Relaxed crystal structures

Ba2CrOsO6 (Fm-3m), relaxed in r2SCAN:
{"group": "Fm-3m", "cell": {"a": 7.973}, "sites": [["Ba", "8c", 0.25, 0.25, 0.25], ["Os", "4a", 0, 0, 0], ["Cr", "4b", 0.5, 0.5, 0.5], ["O", "24e", 0.2485, 0, 0]]}

Cr4Ga (R-3m), relaxed in r2SCAN:
{"group": "R-3m", "cell": {"a": 4.21, "c": 12.899}, "sites": [["Ga", "3a", 0, 0, 0], ["Cr", "6c", 0, 0, 0.2043], ["Cr", "6c", 0, 0, 0.4033]]}

VCr3Si (R3m), relaxed in r2SCAN:
{"group": "R3m", "cell": {"a": 4.114, "c": 12.654}, "sites": [["Si", "3a", 0, 0, 0], ["V", "3a", 0, 0, 0.2078], ["Cr", "3a", 0, 0, 0.4037], ["Cr", "3a", 0, 0, 0.601], ["Cr", "3a", 0, 0, 0.7971]]}

V2CrMnSi (R3m), relaxed in r2SCAN:
{"group": "R3m", "cell": {"a": 4.105, "c": 12.719}, "sites": [["Si", "3a", 0, 0, 0], ["V", "3a", 0, 0, 0.2069], ["Mn", "3a", 0, 0, 0.4006], ["Cr", "3a", 0, 0, 0.6003], ["V", "3a", 0, 0, 0.7944]]}

Cr3TcBe (R3m), relaxed in r2SCAN:
{"group": "R3m", "cell": {"a": 4.094, "c": 12.621}, "sites": [["Be", "3a", 0, 0, 0], ["Cr", "3a", 0, 0, 0.2072], ["Tc", "3a", 0, 0, 0.4004], ["Cr", "3a", 0, 0, 0.5989], ["Cr", "3a", 0, 0, 0.7948]]}

VCr2MnAl (R3m), relaxed in r2SCAN:
{"group": "R3m", "cell": {"a": 4.204, "c": 12.953}, "sites": [["Al", "3a", 0, 0, 0], ["Cr", "3a", 0, 0, 0.2028], ["Mn", "3a", 0, 0, 0.4006], ["Cr", "3a", 0, 0, 0.5959], ["V", "3a", 0, 0, 0.7924]]}

V2CrMnSi (R3m), relaxed in r2SCAN:
{"group": "R3m", "cell": {"a": 4.152, "c": 12.668}, "sites": [["Si", "3a", 0, 0, 0], ["Mn", "3a", 0, 0, 0.2006], ["Cr", "3a", 0, 0, 0.3994], ["V", "3a", 0, 0, 0.5929], ["V", "3a", 0, 0, 0.7895]]}

V2CrMnSi (P212121), relaxed in r2SCAN:
{"group": "P2_12_12_1", "cell": {"a": 6.38, "b": 6.39, "c": 6.487}, "sites": [["Si", "4a", 0.0661, 0.0591, 0.0688], ["Mn", "4a", 0.6926, 0.6899, 0.6825], ["V", "4a", 0.0925, 0.1838, 0.4525], ["V", "4a", 0.4624, 0.1187, 0.2112], ["Cr", "4a", 0.2195, 0.4283, 0.1429]]}

V2CrMnSi (Cm), relaxed in r2SCAN:
{"group": "Im", "cell": {"a": 6.553, "b": 3.053, "c": 6.425, "beta": 91.04}, "sites": [["Si", "2a", 0, 0, 0], ["V", "2a", 0.1995, 0, 0.3987], ["V", "2a", 0.8016, 0, 0.6096], ["Mn", "2a", 0.3959, 0, 0.807], ["Cr", "2a", 0.6057, 0, 0.197]]}
